Relaxed structures from a DFT study of P on Ir's site at the 1/2⟨110⟩ 60° dislocation in Ir (Fm-3m)

They can include metastable forms and reference structures, such as a clean host or a free molecule. Learned potentials proposed many of the starting structures, and made any amorphous part.

The defect in the dipole's cell (Ir629P), relaxed in PBEsol with the first 420 atoms held:
630
Lattice="41.2196 0 -0.6772 1.2199 26.5685 0.7014 0 0 8.1259" pbc="T T T"
Ir 24.336 1.26 -0.314
Ir 26.027 3.374 -0.24
Ir 32.51 5.323 -0.163
Ir 27.737 5.492 -0.171
Ir 22.82 5.698 -0.175
Ir 37.247 5.254 -0.142
Ir 34.148 7.5 -0.118
Ir 38.822 7.468 -0.115
Ir 29.502 7.641 -0.119
Ir 24.94 7.872 -0.109
Ir 20.484 8.04 -0.073
Ir 35.735 9.694 -0.085
Ir 40.367 9.702 -0.11
Ir 31.114 9.81 -0.072
Ir 26.536 10.019 -0.053
Ir 16.011 7.983 0.024
Ir 21.998 10.23 -0.01
Ir 28.119 12.183 -0.007
Ir 23.564 12.403 0.025
Ir 17.475 10.246 0.074
Ir 19.005 12.484 0.07
Ir 25.146 14.57 0.064
Ir 15.953 14.682 0.139
Ir 20.551 14.695 0.09
Ir 22.118 16.889 0.12
Ir 12.946 10.178 0.213
Ir 14.444 12.432 0.158
Ir 11.351 14.57 0.23
Ir 23.715 19.074 0.159
Ir 11.497 7.925 0.259
Ir 9.859 12.287 0.304
Ir 23.893 25.694 0.313
Ir 8.376 9.992 0.387
Ir 5.27 12.09 0.448
Ir 6.76 14.384 0.36
Ir 2.274 7.549 0.544
Ir 6.922 7.704 0.468
Ir 3.773 9.811 0.503
Ir 2.463 0.949 0.604
Ir 3.997 3.19 0.607
Ir 0.762 5.301 0.563
Ir 5.506 5.436 0.586
Ir 0.671 11.952 0.553
Ir 7.292 1.122 0.678
Ir 8.803 3.365 0.669
Ir 10.305 5.602 0.677
Ir 12.145 1.304 0.775
Ir 17.028 1.386 0.948
Ir 13.699 3.519 0.879
Ir 21.9 1.357 1.022
Ir 18.641 3.585 1.041
Ir 23.597 3.489 1.104
Ir 15.245 5.711 1.092
Ir 39.614 5.263 1.228
Ir 30.131 5.398 1.186
Ir 25.317 5.599 1.183
Ir 20.22 5.746 1.175
Ir 36.484 7.469 1.239
Ir 41.159 7.496 1.235
Ir 31.819 7.558 1.235
Ir 27.206 7.746 1.238
Ir 18.258 8.008 1.315
Ir 22.705 7.995 1.259
Ir 33.421 9.737 1.276
Ir 38.051 9.682 1.26
Ir 28.818 9.905 1.289
Ir 24.265 10.141 1.319
Ir 19.733 10.259 1.379
Ir 25.842 12.299 1.363
Ir 21.284 12.469 1.398
Ir 22.851 14.649 1.43
Ir 5.482 23.209 1.39
Ir 6.988 25.452 1.382
Ir 13.752 7.978 1.495
Ir 15.216 10.219 1.49
Ir 16.726 12.467 1.462
Ir 13.652 14.636 1.533
Ir 18.251 14.704 1.465
Ir 24.428 16.827 1.468
Ir 15.171 16.891 1.512
Ir 19.802 16.921 1.481
Ir 12.038 19.034 1.535
Ir 16.707 19.131 1.51
Ir 21.382 19.122 1.511
Ir 8.789 21.141 1.481
Ir 13.537 21.285 1.504
Ir 18.272 21.353 1.531
Ir 10.291 23.387 1.456
Ir 15.081 23.522 1.514
Ir 11.82 25.629 1.454
Ir 12.154 12.372 1.579
Ir 9.054 14.484 1.645
Ir 10.546 16.768 1.584
Ir 7.398 18.868 1.626
Ir 23.007 21.306 1.554
Ir 24.653 23.467 1.613
Ir 19.867 23.557 1.579
Ir 16.652 25.742 1.564
Ir 21.483 25.749 1.647
Ir 9.222 7.81 1.74
Ir 10.664 10.097 1.656
Ir 7.565 12.187 1.735
Ir 5.95 16.577 1.71
Ir 6.079 9.893 1.807
Ir 4.466 14.286 1.794
Ir 1.602 3.119 1.934
Ir 3.131 5.362 1.928
Ir 4.603 7.618 1.871
Ir 1.461 9.747 1.895
Ir 2.972 12.011 1.86
Ir 4.875 1.031 1.997
Ir 6.399 3.274 1.99
Ir 7.892 5.521 1.958
Ir 9.719 1.218 2.072
Ir 11.224 3.461 2.081
Ir 14.583 1.353 2.225
Ir 19.468 1.397 2.347
Ir 16.165 3.555 2.34
Ir 12.782 5.647 2.277
Ir 24.336 1.26 2.395
Ir 21.138 3.581 2.435
Ir 26.027 3.374 2.469
Ir 32.51 5.323 2.546
Ir 27.737 5.492 2.538
Ir 17.706 5.741 2.507
Ir 22.82 5.698 2.534
Ir 37.247 5.254 2.567
Ir 34.148 7.5 2.59
Ir 38.822 7.468 2.594
Ir 29.502 7.641 2.589
Ir 24.94 7.872 2.6
Ir 20.484 8.04 2.636
Ir 35.735 9.694 2.624
Ir 40.367 9.702 2.598
Ir 31.114 9.81 2.636
Ir 16.011 7.983 2.732
Ir 26.536 10.019 2.656
Ir 21.998 10.23 2.698
Ir 28.119 12.183 2.702
Ir 23.564 12.403 2.733
Ir 4.559 25.355 2.693
Ir 17.475 10.246 2.783
Ir 19.005 12.484 2.778
Ir 25.146 14.57 2.772
Ir 15.953 14.682 2.848
Ir 20.551 14.695 2.799
Ir 17.486 16.921 2.847
Ir 22.118 16.889 2.828
Ir 6.395 21.055 2.807
Ir 11.166 21.22 2.848
Ir 7.888 23.301 2.78
Ir 12.688 23.464 2.837
Ir 9.407 25.544 2.772
Ir 12.946 10.178 2.922
Ir 14.444 12.432 2.867
Ir 11.351 14.57 2.938
Ir 12.857 16.839 2.896
Ir 9.711 18.96 2.923
Ir 14.371 19.093 2.871
Ir 19.045 19.142 2.863
Ir 23.715 19.074 2.867
Ir 15.905 21.333 2.87
Ir 20.639 21.343 2.898
Ir 17.475 23.554 2.904
Ir 14.233 25.7 2.857
Ir 11.497 7.925 2.968
Ir 9.859 12.287 3.013
Ir 8.244 16.68 2.993
Ir 22.258 23.529 2.953
Ir 23.893 25.694 3.022
Ir 19.07 25.762 2.969
Ir 8.376 9.992 3.096
Ir 6.76 14.384 3.069
Ir 5.106 18.754 3.079
Ir 6.922 7.704 3.177
Ir 3.773 9.811 3.212
Ir 5.27 12.09 3.156
Ir 2.463 0.949 3.312
Ir 3.997 3.19 3.316
Ir 0.762 5.301 3.272
Ir 5.506 5.436 3.295
Ir 2.274 7.549 3.253
Ir 0.671 11.952 3.262
Ir 7.292 1.122 3.386
Ir 8.803 3.365 3.377
Ir 10.305 5.602 3.386
Ir 12.145 1.304 3.484
Ir 13.699 3.519 3.587
Ir 17.028 1.386 3.657
Ir 21.9 1.357 3.731
Ir 18.641 3.585 3.749
Ir 23.597 3.489 3.813
Ir 15.245 5.711 3.801
Ir 39.614 5.263 3.937
Ir 30.131 5.398 3.894
Ir 25.317 5.599 3.892
Ir 20.22 5.746 3.883
Ir 36.484 7.469 3.947
Ir 41.159 7.496 3.944
Ir 31.819 7.558 3.943
Ir 27.206 7.746 3.947
Ir 18.258 8.008 4.023
Ir 22.705 7.995 3.968
Ir 33.421 9.737 3.985
Ir 38.051 9.682 3.968
Ir 28.818 9.905 3.998
Ir 24.265 10.141 4.028
Ir 19.733 10.259 4.088
Ir 25.842 12.299 4.071
Ir 21.284 12.469 4.106
Ir 22.851 14.649 4.139
Ir 5.482 23.209 4.098
Ir 6.988 25.452 4.091
Ir 13.752 7.978 4.203
Ir 15.216 10.219 4.199
Ir 16.726 12.467 4.17
Ir 13.652 14.636 4.241
Ir 18.251 14.704 4.174
Ir 24.428 16.827 4.177
Ir 15.171 16.891 4.221
Ir 19.802 16.921 4.19
Ir 12.038 19.034 4.244
Ir 16.707 19.132 4.218
Ir 21.382 19.122 4.219
Ir 8.789 21.141 4.19
Ir 13.537 21.285 4.213
Ir 18.272 21.353 4.239
Ir 10.291 23.387 4.164
Ir 15.081 23.522 4.222
Ir 11.82 25.629 4.163
Ir 12.154 12.372 4.288
Ir 10.546 16.768 4.292
Ir 7.398 18.868 4.335
Ir 23.007 21.306 4.263
Ir 24.653 23.467 4.322
Ir 19.867 23.557 4.287
Ir 16.652 25.742 4.273
Ir 9.222 7.81 4.449
Ir 10.664 10.097 4.365
Ir 7.565 12.187 4.444
Ir 9.054 14.484 4.353
Ir 5.95 16.577 4.419
Ir 21.483 25.749 4.355
Ir 6.079 9.893 4.516
Ir 4.466 14.286 4.503
Ir 1.602 3.119 4.642
Ir 3.131 5.362 4.637
Ir 4.603 7.618 4.579
Ir 1.461 9.747 4.604
Ir 2.972 12.011 4.569
Ir 4.875 1.031 4.705
Ir 6.399 3.274 4.699
Ir 7.892 5.521 4.667
Ir 9.719 1.218 4.78
Ir 11.224 3.461 4.79
Ir 14.583 1.353 4.933
Ir 16.165 3.555 5.048
Ir 12.782 5.647 4.985
Ir 24.336 1.26 5.103
Ir 19.468 1.397 5.056
Ir 21.138 3.581 5.144
Ir 26.027 3.374 5.178
Ir 27.737 5.492 5.246
Ir 17.706 5.741 5.216
Ir 22.82 5.698 5.243
Ir 32.51 5.323 5.254
Ir 37.247 5.254 5.275
Ir 34.148 7.5 5.299
Ir 38.822 7.468 5.302
Ir 29.502 7.641 5.298
Ir 24.94 7.872 5.308
Ir 20.484 8.04 5.344
Ir 35.735 9.694 5.333
Ir 40.367 9.702 5.307
Ir 31.114 9.81 5.345
Ir 16.011 7.983 5.441
Ir 26.536 10.019 5.365
Ir 21.998 10.23 5.407
Ir 28.119 12.183 5.411
Ir 23.564 12.403 5.442
Ir 4.559 25.355 5.402
Ir 17.475 10.246 5.492
Ir 19.005 12.484 5.487
Ir 25.146 14.57 5.481
Ir 20.551 14.695 5.508
Ir 22.118 16.889 5.537
Ir 6.395 21.055 5.516
Ir 7.888 23.301 5.489
Ir 12.688 23.464 5.546
Ir 9.407 25.544 5.481
Ir 12.946 10.178 5.63
Ir 14.444 12.432 5.576
Ir 11.351 14.57 5.647
Ir 15.953 14.682 5.556
Ir 12.857 16.839 5.605
Ir 17.486 16.921 5.556
Ir 9.711 18.96 5.631
Ir 14.371 19.093 5.58
Ir 19.045 19.142 5.572
Ir 23.715 19.074 5.576
Ir 11.166 21.22 5.557
Ir 15.905 21.333 5.579
Ir 20.639 21.343 5.607
Ir 17.475 23.554 5.613
Ir 14.233 25.7 5.565
Ir 11.497 7.925 5.676
Ir 9.859 12.287 5.722
Ir 8.244 16.68 5.702
Ir 22.258 23.529 5.662
Ir 23.893 25.694 5.73
Ir 19.07 25.762 5.678
Ir 8.376 9.992 5.804
Ir 6.76 14.384 5.778
Ir 5.106 18.754 5.788
Ir 6.922 7.704 5.885
Ir 3.773 9.811 5.921
Ir 5.27 12.09 5.865
Ir 2.463 0.949 6.021
Ir 3.997 3.19 6.024
Ir 0.762 5.301 5.981
Ir 5.506 5.436 6.003
Ir 2.274 7.549 5.961
Ir 0.671 11.952 5.971
Ir 7.292 1.122 6.095
Ir 8.803 3.365 6.086
Ir 10.305 5.602 6.094
Ir 12.145 1.304 6.192
Ir 13.699 3.519 6.296
Ir 17.028 1.386 6.366
Ir 21.9 1.357 6.439
Ir 23.597 3.489 6.521
Ir 18.641 3.585 6.458
Ir 15.245 5.711 6.509
Ir 39.614 5.263 6.645
Ir 30.131 5.398 6.603
Ir 25.317 5.599 6.6
Ir 20.22 5.746 6.592
Ir 36.484 7.469 6.656
Ir 41.159 7.496 6.652
Ir 31.819 7.558 6.652
Ir 27.206 7.746 6.655
Ir 18.258 8.008 6.732
Ir 22.705 7.995 6.677
Ir 33.421 9.737 6.694
Ir 38.051 9.682 6.677
Ir 28.818 9.905 6.707
Ir 24.265 10.141 6.737
Ir 19.733 10.259 6.796
Ir 25.842 12.299 6.78
Ir 21.284 12.469 6.815
Ir 22.851 14.649 6.848
Ir 5.482 23.209 6.807
Ir 6.988 25.452 6.799
Ir 13.752 7.978 6.912
Ir 15.216 10.219 6.908
Ir 16.726 12.467 6.879
Ir 18.251 14.704 6.882
Ir 24.428 16.827 6.886
Ir 15.171 16.891 6.929
Ir 19.802 16.921 6.899
Ir 16.707 19.132 6.927
Ir 21.382 19.122 6.928
Ir 8.789 21.141 6.899
Ir 13.537 21.285 6.922
Ir 18.272 21.353 6.948
Ir 10.291 23.387 6.873
Ir 15.081 23.522 6.931
Ir 11.82 25.629 6.871
Ir 12.154 12.372 6.997
Ir 13.652 14.636 6.95
Ir 10.546 16.768 7.001
Ir 7.398 18.868 7.043
Ir 12.038 19.034 6.952
Ir 23.007 21.306 6.971
Ir 24.653 23.467 7.03
Ir 19.867 23.557 6.996
Ir 16.652 25.742 6.982
Ir 10.664 10.097 7.074
Ir 9.054 14.484 7.062
Ir 5.95 16.577 7.128
Ir 21.483 25.749 7.064
Ir 9.222 7.81 7.158
Ir 6.079 9.893 7.224
Ir 7.565 12.187 7.153
Ir 4.466 14.286 7.211
Ir 3.131 5.362 7.346
Ir 4.603 7.618 7.288
Ir 1.461 9.747 7.313
Ir 2.972 12.011 7.277
Ir 4.875 1.031 7.414
Ir 1.602 3.119 7.351
Ir 6.399 3.274 7.407
Ir 7.892 5.521 7.376
Ir 9.719 1.218 7.489
Ir 11.224 3.461 7.498
Ir 14.583 1.353 7.642
Ir 12.782 5.647 7.694
Ir 19.468 1.397 7.765
Ir 16.165 3.555 7.757
Ir 21.138 3.581 7.852
Ir 17.706 5.741 7.925
Ir 4.559 25.355 8.11
Ir 6.395 21.055 8.225
Ir 7.888 23.301 8.198
Ir 9.407 25.544 8.19
Ir 12.857 16.839 8.313
Ir 17.486 16.921 8.265
Ir 9.711 18.96 8.34
Ir 14.371 19.093 8.289
Ir 19.045 19.142 8.28
Ir 11.166 21.22 8.266
Ir 15.905 21.333 8.287
Ir 20.639 21.343 8.316
Ir 12.688 23.464 8.254
Ir 17.475 23.554 8.321
Ir 14.233 25.7 8.274
Ir 8.244 16.68 8.411
Ir 22.258 23.529 8.371
Ir 19.07 25.762 8.387
Ir 5.106 18.754 8.497
Ir 29.189 1.043 -0.286
Ir 34.02 0.862 -0.238
Ir 38.853 0.856 -0.175
Ir 35.644 3.052 -0.182
Ir 30.856 3.171 -0.213
Ir 40.424 3.067 -0.127
Ir 37.292 11.897 -0.068
Ir 38.821 14.131 -0.06
Ir 40.332 16.371 -0.09
Ir 41.801 18.614 -0.078
Ir 32.691 11.976 -0.036
Ir 34.263 14.147 -0.003
Ir 29.706 14.351 0.03
Ir 35.813 16.329 0.028
Ir 31.289 16.507 0.074
Ir 26.73 16.74 0.105
Ir 37.292 18.542 0.081
Ir 32.904 18.633 0.132
Ir 28.348 18.902 0.151
Ir 30.137 21.05 0.219
Ir 25.376 21.239 0.205
Ir 40.289 20.879 0.298
Ir 31.89 23.149 0.309
Ir 27.05 23.381 0.272
Ir 28.728 25.501 0.342
Ir 3.66 16.478 0.439
Ir 36.827 22.974 0.41
Ir 33.595 25.269 0.397
Ir 2.171 14.21 0.51
Ir 41.802 23.081 0.498
Ir 38.496 25.219 0.455
Ir 36.431 0.839 1.141
Ir 31.606 0.943 1.092
Ir 26.765 1.152 1.054
Ir 28.447 3.267 1.127
Ir 38.033 3.047 1.196
Ir 33.254 3.094 1.154
Ir 34.88 5.271 1.204
Ir 41.103 14.157 1.247
Ir 35.1 19.387 1.213
Ir 34.99 11.922 1.306
Ir 39.59 11.913 1.262
Ir 30.404 12.085 1.334
Ir 36.543 14.106 1.328
Ir 38.062 16.343 1.33
Ir 3.978 20.984 1.35
Ir 2.138 25.285 1.28
Ir 31.985 14.241 1.369
Ir 27.43 14.466 1.404
Ir 33.57 16.39 1.397
Ir 29.018 16.63 1.445
Ir 39.544 18.601 1.368
Ir 30.638 18.783 1.493
Ir 26.041 18.999 1.51
Ir 37.913 20.838 1.644
Ir 32.559 20.9 1.561
Ir 27.743 21.15 1.567
Ir 29.456 23.276 1.636
Ir 31.152 25.389 1.715
Ir 26.307 25.606 1.685
Ir 2.835 18.653 1.841
Ir 34.303 23.049 1.753
Ir 39.357 23.053 1.779
Ir 36.041 25.199 1.773
Ir 0.056 0.894 1.913
Ir 1.381 16.406 1.874
Ir 40.93 25.251 1.871
Ir 29.185 1.044 2.422
Ir 34.023 0.867 2.467
Ir 38.859 0.862 2.535
Ir 35.643 3.052 2.527
Ir 30.857 3.165 2.498
Ir 1.493 20.936 2.46
Ir 40.43 3.073 2.583
Ir 37.293 11.89 2.64
Ir 38.82 14.128 2.649
Ir 40.33 16.37 2.621
Ir 41.801 18.608 2.627
Ir 32.69 11.978 2.675
Ir 34.263 14.154 2.702
Ir 29.71 14.357 2.742
Ir 35.802 16.373 2.696
Ir 37.24 18.584 2.741
Ir 3.052 23.12 2.673
Ir 31.299 16.519 2.778
Ir 26.729 16.74 2.813
Ir 32.928 18.642 2.797
Ir 28.35 18.902 2.857
Ir 30.138 21.047 2.924
Ir 25.369 21.239 2.917
Ir 40.302 20.887 3.02
Ir 31.877 23.154 3.002
Ir 27.046 23.38 2.981
Ir 3.662 16.477 3.148
Ir 36.913 23.026 3.11
Ir 33.584 25.288 3.105
Ir 28.727 25.501 3.051
Ir 2.172 14.209 3.219
Ir 35.321 20.984 3.171
Ir 41.811 23.084 3.211
Ir 38.493 25.223 3.163
Ir 36.435 0.84 3.848
Ir 31.615 0.928 3.801
Ir 26.763 1.153 3.764
Ir 28.447 3.264 3.835
Ir 38.034 3.047 3.905
Ir 33.252 3.092 3.864
Ir 34.88 5.27 3.912
Ir 34.99 11.917 4.012
Ir 39.59 11.91 3.971
Ir 30.4 12.073 4.042
Ir 36.54 14.133 4.025
Ir 41.102 14.157 3.955
Ir 38.069 16.358 4.026
Ir 2.14 25.286 3.99
Ir 31.985 14.241 4.076
Ir 27.432 14.468 4.111
Ir 33.563 16.404 4.098
Ir 39.529 18.601 4.062
Ir 3.973 20.985 4.058
Ir 29.019 16.633 4.152
Ir 35.096 18.561 4.177
Ir 30.646 18.784 4.191
Ir 26.042 19 4.22
Ir 37.862 20.847 4.312
Ir 32.597 20.946 4.262
Ir 27.761 21.152 4.271
Ir 29.457 23.28 4.345
Ir 34.31 23.077 4.426
Ir 31.145 25.39 4.422
Ir 26.307 25.606 4.393
Ir 2.835 18.652 4.55
Ir 39.345 23.044 4.496
Ir 36.027 25.206 4.489
Ir 0.051 0.892 4.622
Ir 1.382 16.406 4.583
Ir 40.922 25.246 4.579
Ir 29.189 1.042 5.134
Ir 38.843 0.849 5.242
Ir 34.024 0.862 5.18
Ir 35.644 3.054 5.236
Ir 30.855 3.169 5.203
Ir 1.515 20.936 5.17
Ir 40.427 3.069 5.291
Ir 37.286 11.92 5.346
Ir 40.332 16.372 5.327
Ir 41.789 18.611 5.332
Ir 32.691 11.982 5.382
Ir 34.265 14.148 5.411
Ir 38.823 14.132 5.353
Ir 35.826 16.329 5.422
Ir 3.054 23.123 5.383
Ir 29.71 14.353 5.451
Ir 31.293 16.517 5.49
Ir 26.731 16.742 5.521
Ir 37.311 18.577 5.483
Ir 32.879 18.66 5.539
Ir 28.363 18.899 5.563
Ir 30.127 21.046 5.615
Ir 25.378 21.238 5.622
Ir 34.951 20.816 5.729
Ir 40.309 20.875 5.701
Ir 31.889 23.17 5.716
Ir 27.047 23.381 5.691
Ir 36.823 22.989 5.782
Ir 33.59 25.285 5.82
Ir 28.728 25.5 5.76
Ir 2.172 14.21 5.928
Ir 3.661 16.477 5.858
Ir 41.804 23.078 5.916
Ir 38.456 25.194 5.877
Ir 31.606 0.946 6.516
Ir 26.764 1.152 6.472
Ir 28.447 3.266 6.543
Ir 36.427 0.834 6.556
Ir 38.031 3.045 6.613
Ir 33.254 3.093 6.572
Ir 34.88 5.272 6.621
Ir 34.99 11.916 6.721
Ir 39.589 11.914 6.677
Ir 30.398 12.069 6.748
Ir 36.545 14.117 6.745
Ir 41.102 14.158 6.664
Ir 38.077 16.354 6.739
Ir 2.14 25.284 6.698
Ir 31.983 14.232 6.787
Ir 27.43 14.465 6.82
Ir 33.553 16.375 6.824
Ir 35.098 18.463 6.825
Ir 39.54 18.626 6.801
Ir 3.977 20.986 6.764
Ir 29.015 16.632 6.862
Ir 30.645 18.796 6.926
Ir 26.043 18.999 6.927
Ir 37.83 20.837 7.034
Ir 32.466 20.915 6.975
Ir 27.759 21.152 6.984
Ir 29.464 23.279 7.053
Ir 31.159 25.388 7.132
Ir 26.307 25.606 7.102
Ir 34.304 23.006 7.182
Ir 39.368 23.039 7.193
Ir 36.032 25.2 7.2
Ir 0.054 0.891 7.329
Ir 1.379 16.409 7.291
Ir 2.831 18.656 7.257
Ir 40.926 25.247 7.287
Ir 1.512 20.94 7.884
P 35.621 21.084 7.93
Ir 3.06 23.122 8.093
